Relaxed structures from a DFT study of a regular Hf-O bond near the interface of amorphous HfO2 on amorphous InGa3Zn2O8

They can include metastable forms and reference structures, such as a clean host or a free molecule. Learned potentials proposed many of the starting structures, and made any amorphous part.

A reaction's end (Ga30H2Hf40In10O161Zn20), relaxed in r2SCAN:
263
Lattice="11 0 0 0 11 0 0 0 25.96" pbc="T T T"
O 6.238 8.419 0.022
Ga 0.867 4.829 0.184
O 0.638 1.326 0.403
Ga 1.797 9.361 0.559
O 4.272 10.988 0.668
O 4.507 5.73 0.757
O 10.272 5.827 0.942
O 0.454 8.114 0.866
O 3.423 8.449 0.919
Zn 4.783 1.879 0.996
In 9.755 2.442 1.104
O 7.715 9.962 1.297
Zn 7.3 0.849 1.691
O 1.823 5.518 1.666
O 7.171 5.848 1.704
Zn 7.073 7.968 1.766
In 9.802 9.797 1.804
O 1.07 10.378 1.958
Ga 1.419 1.296 2.143
O 6.232 2.621 2.141
Zn 5.7 4.568 2.079
Ga 4.495 9.768 2.09
O 3.169 2.03 2.186
Ga 0.504 6.78 2.266
O 9.003 7.772 2.335
O 0.602 3.045 2.378
O 9.349 0.853 2.462
Ga 8.885 5.625 2.528
In 3.462 6.761 2.471
O 8.916 3.733 2.567
Zn 2.625 3.842 2.705
O 5.226 8.077 2.855
O 5.774 0.057 2.955
O 1.711 7.856 3.156
O 4.229 4.895 3.387
O 3.362 10.16 3.503
Zn 7.559 2.865 3.622
O 10.582 5.816 3.559
Zn 4.065 1.009 3.712
Ga 1.515 9.664 3.736
Ga 0.141 4.08 3.872
O 10.301 9.642 3.968
O 1.173 0.771 4.072
O 8.165 6.061 4.287
Ga 6.745 10.66 4.444
In 10.079 0.791 4.492
In 9.048 7.963 4.482
O 1.873 4.275 4.57
Ga 5.438 7.899 4.708
O 7.091 8.899 4.696
O 8.007 0.996 4.909
O 3.454 6.9 4.873
O 10.234 2.967 5.022
O 6.599 3.568 5.09
O 3.67 2.015 5.244
Ga 3.441 5.053 5.166
Ga 7.192 5.206 5.536
O 1.603 9.322 5.593
O 5.872 6.45 5.714
O 5.837 0.27 5.928
In 1.888 1.311 6.006
Ga 2.739 8.027 6.116
Zn 5.044 2.936 6.156
O 4.551 8.709 6.328
O 9.715 7.929 6.45
O 10.804 0.346 6.546
Ga 7.417 1.144 6.731
Zn 0.004 9.335 6.686
Ga 10.415 3.423 6.788
O 4.048 4.549 6.848
Ga 4.711 10.411 7.071
O 1.026 2.688 7.322
O 7.913 5.221 7.258
O 10.505 5.172 7.277
O 3.009 0.061 7.37
Zn 5.615 7.244 7.408
O 9.051 2.345 7.539
O 6.275 2.345 7.553
Ga 9.096 6.642 7.603
O 2.011 7.43 7.694
O 8.283 10.784 7.73
Ga 9.89 0.665 8.168
Zn 0.924 5.872 8.241
O 7.372 7.671 8.216
In 7.651 3.641 8.645
O 5.749 10.444 8.569
O 0.386 9.822 8.655
Ga 4.169 4.682 8.786
Ga 7.407 9.46 8.803
O 4.508 6.686 8.889
Ga 2.176 10.378 8.873
Zn 1.74 2.678 9.033
Zn 5.427 1.546 9.159
O 3.74 2.883 9.155
O 10.186 6.936 9.19
Ga 2.807 7.412 9.437
O 3.424 9.2 9.539
O 5.976 4.656 9.567
O 2.337 5.475 9.589
O 1.928 0.801 9.969
O 9.911 1.035 9.992
O 7.149 2.079 10.034
Ga 10.697 8.71 10.012
O 8.915 9.394 10.083
In 6.301 6.678 10.158
O 8.804 4.225 10.409
O 6.375 8.866 10.44
Ga 9.562 5.894 10.634
O 1.314 7.825 10.612
Ga 4.809 9.906 10.662
O 4.801 0.722 10.767
O 1.093 3.182 10.764
Ga 8.314 1.014 10.966
Zn 0.461 0.438 11.115
O 8.159 6.941 11.142
In 3.293 2.025 11.229
Ga 1.811 4.84 11.423
Zn 7.184 3.469 11.509
Ga 7.893 8.961 11.626
O 3.502 4.06 11.686
O 10.919 5.342 11.731
O 0.053 9.58 11.845
O 5.165 6.635 11.907
In 10.281 3.155 12.05
O 7.585 10.812 12.13
O 4.422 9.332 12.349
O 8.402 2.168 12.449
H 7.915 6.294 12.539
Ga 1.118 8.014 12.515
Ga 4.743 5.022 12.556
O 10.97 1.25 12.798
O 2.093 6.305 12.837
O 2.788 0.948 12.936
O 6.11 3.885 12.958
Zn 5.669 8.09 13.175
O 1.239 3.701 13.348
O 7.531 8.533 13.332
H 8.407 5.133 13.544
O 7.867 5.956 13.473
O 10.6 7.406 13.497
Zn 10.405 10.388 13.47
Zn 3.419 10.216 13.627
O 9.689 4.157 13.882
Hf 0.238 5.509 13.949
Hf 7.379 0.739 14.086
Hf 1.5 1.905 14.117
O 2.1 8.594 14.076
O 4.356 5.224 14.409
Zn 8.799 7.481 14.413
Hf 3.204 6.895 14.72
O 8.938 10.634 14.685
O 5.692 1.956 14.757
O 4.943 7.917 14.965
Hf 5.787 3.952 15.075
O 0.586 10.842 15.072
O 8.415 2.047 15.346
O 6.148 10.564 15.284
O 1.708 5.623 15.393
O 2.941 2.327 15.537
O 3.329 10.493 15.537
O 0.213 2.291 15.693
O 7.397 4.863 15.734
O 10.159 5.801 15.733
Hf 9.271 3.908 15.942
Hf 9.921 0.789 16.09
Hf 4.599 0.915 16.146
O 7.989 7.839 16.125
Hf 1.574 9.422 16.167
Hf 6.196 8.797 16.427
O 2.74 7.639 16.611
O 0.04 8.045 16.72
O 5.366 3.889 17.052
Hf 0.739 6.15 17.124
Hf 1.839 2.939 17.189
O 0.041 4.048 17.206
O 10.162 10.318 17.471
O 5.971 1.156 17.619
O 5.53 7.12 17.556
Hf 9.168 8.419 17.724
O 8.514 4.21 17.821
Hf 6.9 5.536 17.812
O 3.516 1.817 17.916
O 9.537 1.791 17.87
O 7.532 9.638 17.891
O 4.97 9.662 17.917
O 2.181 10.028 17.908
O 2.259 4.763 18.049
Hf 3.728 8.024 18.439
O 1.058 1.668 18.536
O 8.279 6.787 18.683
Hf 5.29 2.781 18.815
Hf 10.101 3.592 18.995
O 10.801 5.72 18.972
O 1.701 7.456 19.005
Hf 10.12 0.358 19.224
Hf 6.45 10.893 19.209
Hf 2.716 0.427 19.331
O 6.161 4.67 19.459
O 10.167 8.396 19.542
O 3.888 6.399 19.68
O 6.947 2.038 19.799
Hf 1.823 5.563 19.946
O 4.663 0.889 19.998
O 3.298 9.371 20.098
O 8.401 10.76 20.099
O 0.805 10.733 20.197
O 0.803 3.822 20.348
O 8.931 4.492 20.381
O 9.921 2.003 20.457
O 4.208 3.409 20.451
Hf 9.489 6.486 20.479
Hf 0.996 8.721 20.516
O 6.158 9.714 20.913
O 2.4 1.533 21.131
Hf 4.763 5.295 21.206
Hf 7.571 3.251 21.272
O 0.43 6.755 21.3
O 8.06 7.663 21.326
Hf 0.598 2.199 21.543
O 2.69 5.575 21.771
Hf 8.114 9.612 21.797
Hf 4.4 9.022 21.877
O 10.277 9.422 21.94
Hf 4.228 1.979 22.013
O 6.652 4.9 22.019
O 5.297 7.157 22.03
O 2.301 8.419 22.157
O 6.233 2.123 22.512
O 4.272 10.938 22.537
O 9.152 5.763 22.573
O 8.71 2.773 22.894
O 4.254 3.945 22.919
Hf 7.237 6.686 22.983
O 0.522 3.421 23.12
Hf 1.644 6.75 23.093
O 0.445 0.898 23.246
O 7.123 8.735 23.453
O 8.674 10.737 23.479
Hf 10.668 10.118 23.742
Hf 9.71 4.298 23.809
O 3.188 1.69 24.02
O 0.364 8.189 23.997
O 4.252 8.896 24.029
Hf 7.116 2.21 24.408
O 3.095 6.329 24.433
O 0.304 5.765 24.509
O 5.784 5.954 24.486
Hf 3.94 10.837 24.569
O 6.09 0.313 24.715
Hf 1.294 2.139 24.684
Hf 4.148 4.465 24.798
O 8.384 6.774 24.812
O 8.047 3.979 24.982
O 1.924 10.305 24.964
Hf 7.498 9.927 25.128
O 5.445 3.002 25.416
Hf 10.184 7.336 25.394
Hf 4.616 7.439 25.378
O 10.68 3.474 25.512
O 2.337 3.793 25.488
O 9.61 9.424 25.491
Zn 7.232 5.494 25.804
O 8.231 1.335 25.889

A reaction's end (Ga30H2Hf40In10O161Zn20), relaxed in r2SCAN:
263
Lattice="11 0 0 0 11 0 0 0 25.96" pbc="T T T"
O 6.308 8.349 0.018
Ga 0.861 4.836 0.199
O 0.623 1.316 0.36
Ga 1.815 9.325 0.539
O 4.519 5.729 0.734
O 4.27 10.976 0.662
O 0.583 7.983 0.785
O 3.46 8.441 0.911
Zn 4.755 1.879 0.982
O 10.257 5.808 0.958
In 9.723 2.424 1.082
O 7.67 9.95 1.346
Zn 7.262 0.847 1.716
O 1.828 5.485 1.692
O 7.183 5.854 1.706
Zn 7.082 7.954 1.806
In 9.769 9.819 1.831
O 1.023 10.336 1.915
Ga 1.393 1.275 2.111
O 6.208 2.603 2.139
Zn 5.712 4.561 2.08
Ga 4.494 9.755 2.09
O 3.148 2.009 2.174
Ga 0.501 6.756 2.271
O 9.058 7.777 2.314
O 0.582 3.015 2.372
O 9.334 0.854 2.472
O 8.883 3.698 2.549
Ga 8.896 5.579 2.52
In 3.461 6.751 2.464
Zn 2.632 3.823 2.697
O 5.226 8.06 2.863
O 5.755 0.042 2.984
O 1.695 7.84 3.163
O 4.241 4.885 3.374
O 3.329 10.145 3.467
Zn 7.549 2.835 3.623
O 10.585 5.777 3.564
Zn 4.042 0.989 3.696
Ga 1.488 9.65 3.719
Ga 0.171 4.049 3.882
O 1.171 0.735 4.045
O 10.312 9.631 3.979
O 8.163 6.045 4.267
Ga 6.753 10.624 4.45
In 10.088 0.788 4.501
In 9.082 7.929 4.475
O 1.903 4.249 4.561
Ga 5.463 7.859 4.71
O 7.118 8.86 4.667
O 8.02 0.953 4.926
O 3.46 6.879 4.87
O 10.236 2.947 5.02
O 6.586 3.546 5.076
Ga 3.468 5.032 5.164
O 3.683 1.918 5.279
Ga 7.212 5.17 5.527
O 1.633 9.335 5.59
O 5.888 6.409 5.714
O 5.881 0.199 5.964
In 1.91 1.162 6.017
Ga 2.765 8.026 6.108
Zn 5.057 2.873 6.16
O 4.587 8.661 6.332
O 9.748 7.888 6.442
O 10.817 0.299 6.547
Zn 0.03 9.298 6.695
Ga 7.46 1.061 6.759
Ga 10.472 3.372 6.789
O 4.08 4.503 6.838
Ga 4.759 10.342 7.105
O 10.539 5.132 7.243
O 7.937 5.177 7.248
O 1.078 2.611 7.286
Zn 5.657 7.189 7.419
O 3.053 10.967 7.419
O 6.323 2.294 7.539
O 9.111 2.29 7.552
Ga 9.118 6.6 7.596
O 2.049 7.459 7.704
O 8.333 10.723 7.784
Ga 9.94 0.616 8.205
Zn 0.931 5.888 8.208
O 7.404 7.622 8.233
In 7.703 3.577 8.626
O 5.799 10.377 8.601
O 0.424 9.823 8.667
Ga 4.199 4.617 8.781
O 4.552 6.613 8.895
Ga 7.46 9.393 8.868
Ga 2.239 10.3 8.94
Zn 1.806 2.582 8.991
Zn 5.477 1.448 9.134
O 3.796 2.797 9.109
O 10.211 6.896 9.167
Ga 2.857 7.363 9.448
O 2.34 5.443 9.522
O 6.024 4.577 9.583
O 3.498 9.145 9.647
O 2.011 0.758 9.998
O 9.93 0.984 10.039
O 7.211 1.957 9.994
Ga 10.744 8.683 10.008
O 8.971 9.291 10.14
In 6.33 6.615 10.198
O 8.86 4.151 10.385
O 6.454 8.82 10.504
O 1.011 3.125 10.649
Ga 9.564 5.859 10.619
O 1.349 7.835 10.59
O 4.897 0.681 10.803
Ga 4.895 9.852 10.759
Ga 8.319 0.882 11.002
Zn 0.53 0.462 11.147
In 3.389 1.988 11.217
O 8.159 6.821 11.184
Ga 1.768 4.736 11.309
Zn 7.042 3.361 11.408
O 3.505 4.069 11.471
O 10.996 5.376 11.637
Ga 7.99 8.748 11.714
In 10.2 3.114 11.881
O 5.071 6.756 11.861
O 0.142 9.629 11.864
O 7.762 10.629 12.218
O 8.273 2.119 12.445
Ga 4.595 5.124 12.427
Ga 1.175 8.083 12.502
O 4.626 9.443 12.518
O 10.927 1.305 12.79
O 6.024 4.05 12.777
O 2.147 6.406 12.829
O 2.762 0.99 12.925
O 1.425 3.781 13.216
Zn 5.736 8.051 13.277
O 10.625 7.447 13.414
O 7.645 8.179 13.414
Zn 10.388 10.407 13.467
O 9.894 4.116 13.717
Zn 3.512 10.339 13.693
H 7.973 4.473 13.789
Hf 0.317 5.556 13.807
Hf 7.399 0.764 14.063
Hf 1.475 2.017 14.061
O 2.166 8.684 14.083
O 4.212 5.223 14.251
O 5.7 1.965 14.495
Zn 8.944 7.416 14.632
O 7.678 4.626 14.696
Hf 3.184 6.939 14.711
O 8.953 10.6 14.733
Hf 5.72 4.024 14.919
O 5.006 7.86 15.088
O 0.581 10.913 15.094
O 8.434 2.027 15.306
O 6.168 10.655 15.344
O 1.688 5.698 15.362
O 2.826 2.385 15.542
O 0.133 2.392 15.626
O 10.123 5.902 15.551
O 3.374 10.647 15.595
Hf 9.383 3.885 15.744
H 5.695 6.516 15.712
Hf 9.918 0.815 16.079
Hf 4.693 1.171 16.13
O 5.981 5.673 16.142
Hf 1.67 9.543 16.133
O 7.925 7.869 16.27
O 2.709 7.707 16.622
Hf 6.177 9 16.584
O 5.151 3.284 16.707
O 10.99 8.166 16.674
O 0.014 4.181 17.129
Hf 0.707 6.28 17.06
Hf 1.8 3.018 17.196
O 8.362 4.463 17.402
O 10.117 10.455 17.557
O 5.986 1.159 17.683
O 9.463 1.958 17.832
Hf 9.191 8.572 17.77
Hf 6.896 5.867 17.946
O 5.508 7.454 17.868
O 2.15 10.079 17.942
O 3.426 1.874 17.978
O 2.213 4.86 18.039
O 7.527 9.782 17.955
O 4.907 9.85 18.036
O 0.958 1.749 18.526
Hf 3.654 8.188 18.494
Hf 5.234 2.82 18.759
O 8.267 7.032 18.793
Hf 9.961 3.759 18.867
O 10.709 5.853 18.875
O 1.619 7.564 19.009
Hf 10.055 0.551 19.249
O 5.874 4.784 19.213
Hf 6.407 10.977 19.307
Hf 2.653 0.51 19.355
O 10.152 8.501 19.587
O 3.77 6.535 19.75
O 6.9 2.148 19.82
Hf 1.754 5.68 19.914
O 4.621 0.963 20.048
O 8.645 4.639 20.069
O 3.208 9.484 20.164
O 0.718 10.861 20.215
O 8.386 10.868 20.191
O 0.628 3.955 20.266
O 4.177 3.448 20.438
O 9.755 2.223 20.468
Hf 9.474 6.544 20.46
Hf 0.946 8.831 20.557
O 6.151 9.756 21.011
O 2.324 1.684 21.134
Hf 4.684 5.317 21.156
Hf 7.661 3.248 21.302
O 0.398 6.825 21.29
O 8.087 7.705 21.372
Hf 0.514 2.358 21.527
O 2.604 5.545 21.755
O 6.608 4.906 21.877
Hf 4.36 9.043 21.903
Hf 8.125 9.651 21.853
Hf 4.206 2.026 21.993
O 5.293 7.174 22.041
O 10.29 9.488 21.982
O 2.285 8.427 22.191
O 9.109 5.592 22.376
O 6.233 2.158 22.505
O 4.19 10.972 22.53
O 4.237 3.98 22.904
Hf 7.214 6.65 22.913
O 8.696 2.8 22.994
O 0.463 3.511 23.123
Hf 1.621 6.747 23.089
O 0.409 0.955 23.219
O 7.238 8.675 23.536
O 8.677 10.764 23.537
Hf 10.683 10.162 23.785
Hf 9.613 4.411 23.918
O 3.155 1.723 24.037
O 0.298 8.188 23.979
O 4.292 8.929 24.035
Hf 7.101 2.177 24.412
O 3.112 6.355 24.404
O 0.305 5.783 24.529
O 5.806 5.939 24.461
Hf 3.908 10.87 24.561
O 6.058 0.292 24.684
Hf 1.252 2.19 24.651
O 8.529 6.443 24.66
Hf 4.135 4.466 24.789
O 1.899 10.269 24.937
O 8.012 3.887 25.119
Hf 7.487 9.949 25.173
O 5.409 2.983 25.401
Hf 10.177 7.349 25.411
Hf 4.645 7.439 25.357
O 10.666 3.485 25.526
O 2.321 3.823 25.478
O 9.599 9.395 25.549
Zn 7.193 5.473 25.81
O 8.196 1.241 25.898

A reaction's end (Ga30H2Hf40In10O161Zn20), relaxed in HSE06:
263
Lattice="11 0 0 0 11 0 0 0 25.96" pbc="T T T"
O 6.261 8.403 0.019
Ga 0.872 4.83 0.177
O 0.644 1.326 0.404
Ga 1.801 9.354 0.574
O 4.286 10.986 0.667
O 4.504 5.739 0.752
O 10.285 5.832 0.931
O 0.476 8.097 0.861
O 3.435 8.457 0.917
Zn 4.776 1.883 1.01
In 9.756 2.445 1.114
O 7.734 9.956 1.289
Zn 7.31 0.844 1.691
O 1.828 5.513 1.658
O 7.181 5.851 1.712
Zn 7.079 7.967 1.778
In 9.798 9.796 1.825
O 1.055 10.373 1.961
Ga 1.411 1.295 2.149
O 6.229 2.626 2.149
Zn 5.703 4.578 2.096
Ga 4.5 9.778 2.097
O 3.159 2.031 2.192
Ga 0.512 6.771 2.262
O 0.593 3.034 2.388
O 9.01 7.773 2.357
O 9.354 0.856 2.466
In 3.463 6.768 2.465
O 8.915 3.739 2.564
Ga 8.887 5.63 2.552
Zn 2.619 3.847 2.706
O 5.217 8.086 2.861
O 5.78 0.059 2.958
O 1.721 7.856 3.139
O 4.216 4.918 3.381
O 10.591 5.803 3.544
O 3.353 10.174 3.488
Zn 7.556 2.88 3.631
Zn 4.051 1.018 3.72
Ga 1.518 9.663 3.73
Ga 0.142 4.074 3.877
O 10.279 9.653 3.971
O 1.169 0.775 4.078
O 8.185 6.069 4.313
In 10.081 0.799 4.495
In 9.03 7.982 4.498
Ga 6.744 10.682 4.454
O 1.874 4.28 4.564
Ga 5.433 7.913 4.713
O 7.083 8.919 4.685
O 8.013 1.009 4.914
O 3.454 6.913 4.88
O 10.239 2.974 5.036
O 6.596 3.601 5.091
Ga 3.429 5.074 5.16
O 3.669 2.011 5.265
Ga 7.197 5.227 5.563
O 1.589 9.314 5.574
O 5.885 6.48 5.722
O 5.841 0.302 5.927
In 1.878 1.335 6.007
Ga 2.738 8.043 6.114
Zn 5.048 2.955 6.166
O 4.544 8.735 6.31
O 10.793 0.366 6.543
O 9.711 7.941 6.45
Ga 7.429 1.173 6.734
Zn -0.001 9.356 6.681
Ga 10.405 3.446 6.8
O 4.046 4.573 6.833
Ga 4.7 10.436 7.051
O 1.008 2.686 7.327
O 7.912 5.234 7.284
O 10.498 5.189 7.286
O 2.992 0.067 7.356
Zn 5.62 7.273 7.419
O 6.298 2.372 7.563
O 9.052 2.378 7.572
Ga 9.083 6.667 7.618
O 2.006 7.46 7.688
O 8.287 10.826 7.74
Ga 9.897 0.694 8.176
O 7.379 7.707 8.194
Zn 0.881 5.939 8.27
O 5.759 10.458 8.529
In 7.642 3.674 8.701
O 0.378 9.864 8.652
Ga 4.167 4.725 8.768
Ga 7.404 9.479 8.787
O 4.503 6.722 8.894
Ga 2.166 10.417 8.876
Zn 1.73 2.717 9.035
Zn 5.486 1.531 9.144
O 3.73 2.928 9.133
O 10.163 6.955 9.207
Ga 2.801 7.446 9.422
O 5.954 4.7 9.538
O 3.408 9.233 9.532
O 2.326 5.513 9.582
O 1.937 0.839 9.978
O 9.927 1.067 10.008
Ga 10.673 8.751 9.997
O 7.145 2.129 10.094
O 8.895 9.46 10.068
In 6.306 6.681 10.187
O 6.343 8.879 10.415
O 8.732 4.272 10.485
O 1.301 7.872 10.585
O 4.801 0.719 10.715
Ga 9.502 5.939 10.69
Ga 4.792 9.91 10.657
O 1.071 3.228 10.764
Ga 8.319 1.017 10.948
In 3.357 2.077 11.149
O 8.145 7.038 11.107
Zn 0.483 0.504 11.156
Ga 1.806 4.893 11.4
Ga 7.863 8.96 11.592
Zn 7.224 3.464 11.664
O 3.484 4.086 11.685
O 10.901 5.371 11.716
O 0.048 9.629 11.809
O 5.159 6.601 11.908
In 10.341 3.143 12.085
O 7.548 10.839 12.103
O 4.389 9.345 12.34
O 8.483 2.122 12.471
Ga 1.107 8.057 12.479
Ga 4.782 4.983 12.559
O 2.051 6.352 12.795
O 2.955 1.092 12.919
O 0.15 1.295 12.912
O 5.997 3.726 13.073
Zn 5.65 8.086 13.13
O 7.484 8.604 13.311
O 1.227 3.802 13.353
O 10.572 7.456 13.447
Zn 10.414 10.422 13.449
H 8.411 5.225 13.451
O 7.761 5.949 13.591
Zn 3.382 10.277 13.581
O 9.649 4.191 13.822
Hf 0.184 5.562 13.902
O 2.111 8.617 14.037
Hf 7.417 0.768 14.051
Hf 1.77 2.098 14.115
Zn 8.784 7.591 14.295
O 4.273 5.241 14.354
H 7.3 5.604 14.396
Hf 3.166 6.907 14.66
O 8.901 10.668 14.658
O 5.73 1.791 14.923
O 4.947 7.861 14.932
O 0.341 10.467 15.137
Hf 5.272 3.713 15.225
O 8.57 2.064 15.313
O 1.637 5.706 15.332
O 6.214 10.422 15.265
O 3.107 10.735 15.442
O 3.186 2.85 15.475
O 7.073 4.75 15.716
O 10.061 5.808 15.687
O 0.696 1.885 15.807
Hf 9.019 4.007 15.849
Hf 9.995 0.742 16.078
O 8.049 7.821 16.093
Hf 1.573 9.348 16.167
Hf 4.776 0.495 16.294
Hf 6.224 8.658 16.372
O 2.767 7.631 16.575
O 0.024 7.991 16.808
O 10.971 3.922 17.022
Hf 0.627 6.053 17.06
Hf 1.912 2.888 17.194
O 5.261 3.914 17.228
O 4.825 9.715 17.535
O 9.989 10.295 17.516
O 5.518 7.111 17.602
O 6.087 1.122 17.711
O 3.543 1.686 17.846
O 8.449 4.189 17.772
Hf 9.124 8.375 17.761
O 9.613 1.761 17.864
Hf 6.792 5.453 17.869
O 2.158 9.985 17.919
O 2.156 4.75 18
O 7.405 9.498 17.995
Hf 3.691 8.008 18.416
O 1.111 1.668 18.63
O 8.226 6.719 18.688
Hf 5.285 2.691 18.882
Hf 10.111 3.552 18.915
O 10.772 5.66 18.919
O 1.715 7.459 19.047
Hf 10.187 0.362 19.226
Hf 2.727 0.383 19.334
Hf 6.57 10.911 19.308
O 6.183 4.578 19.552
O 3.87 6.312 19.627
O 10.125 8.314 19.573
O 6.978 1.994 19.876
Hf 1.812 5.557 19.917
O 4.688 0.86 19.996
O 3.488 9.35 20.03
O 8.476 10.737 20.129
O 0.843 10.657 20.188
O 0.791 3.821 20.323
O 8.929 4.424 20.318
O 9.955 1.988 20.448
O 4.18 3.367 20.468
Hf 9.454 6.413 20.456
Hf 0.917 8.663 20.536
O 6.224 9.727 20.968
O 2.408 1.489 21.148
Hf 4.734 5.268 21.21
Hf 7.567 3.272 21.298
O 0.406 6.694 21.295
O 8.083 7.629 21.346
Hf 0.62 2.219 21.527
O 2.68 5.557 21.748
Hf 8.17 9.572 21.828
Hf 4.434 9.012 21.867
Hf 4.217 1.962 22.049
O 5.298 7.143 22.001
O 10.316 9.39 21.965
O 6.617 4.891 22.053
O 2.321 8.386 22.087
O 6.217 2.133 22.538
O 9.116 5.68 22.524
O 4.279 10.923 22.548
O 8.693 2.768 22.916
O 4.228 3.936 22.928
Hf 7.236 6.66 22.978
O 0.508 3.412 23.123
Hf 1.661 6.736 23.077
O 0.456 0.896 23.247
O 7.156 8.71 23.464
O 8.717 10.701 23.496
Hf 9.701 4.291 23.826
Hf 10.714 10.111 23.765
O 3.186 1.669 24.032
O 0.407 8.179 24
O 4.256 8.884 24.024
Hf 7.106 2.211 24.424
O 3.11 6.328 24.419
O 0.313 5.756 24.491
O 5.791 5.957 24.495
Hf 3.948 10.819 24.575
O 6.108 0.296 24.717
Hf 1.29 2.141 24.685
Hf 4.149 4.471 24.803
O 8.435 6.718 24.771
O 8.046 3.966 25.002
O 1.927 10.289 24.975
Hf 7.519 9.916 25.13
O 5.433 3.001 25.422
Hf 10.212 7.327 25.39
Hf 4.627 7.439 25.384
O 10.685 3.471 25.526
O 2.338 3.795 25.479
O 9.636 9.402 25.499
Zn 7.253 5.502 25.809
O 8.234 1.341 25.9
